Relaxed surfaces of ZrC (Fm-3m)

Miller indices refer to the conventional cell with roughly a = 4.7 Å. A slab's termination, or an adsorbate's site, needn't be the most stable one. Unless it was free, the lattice is the bulk crystal's, which may come from another functional.

A (100) slab with N added as an adsorbate (C16NZr16), relaxed in r2SCAN with the first 16 atoms held:
33
Lattice="6.663 0 0 0 6.663 0 0 0 22.0672" pbc="T T F"
Zr 0 0 6.338
Zr 3.332 0 6.338
C 1.666 1.666 6.279
C 4.997 1.666 6.279
Zr 0 3.332 6.338
Zr 3.332 3.332 6.338
C 1.666 4.997 6.279
C 4.997 4.997 6.279
C 0 0 8.594
C 3.332 0 8.594
Zr 1.666 1.666 8.621
Zr 4.997 1.666 8.621
C 0 3.332 8.594
C 3.332 3.332 8.594
Zr 1.666 4.997 8.621
Zr 4.997 4.997 8.621
Zr 0 0 10.946
Zr 3.332 3.332 10.945
Zr 3.332 -0.001 10.95
C 1.676 1.676 10.981
C 4.986 1.676 10.98
Zr -0.001 3.332 10.95
C 1.676 4.986 10.98
C 4.986 4.986 10.979
C 6.661 6.661 13.11
C 3.327 0 13.285
Zr 1.691 1.691 13.256
Zr 4.972 1.688 13.259
C 0 3.327 13.285
C 3.33 3.33 13.303
Zr 1.688 4.972 13.259
Zr 4.974 4.974 13.26
N 6.634 6.634 14.389
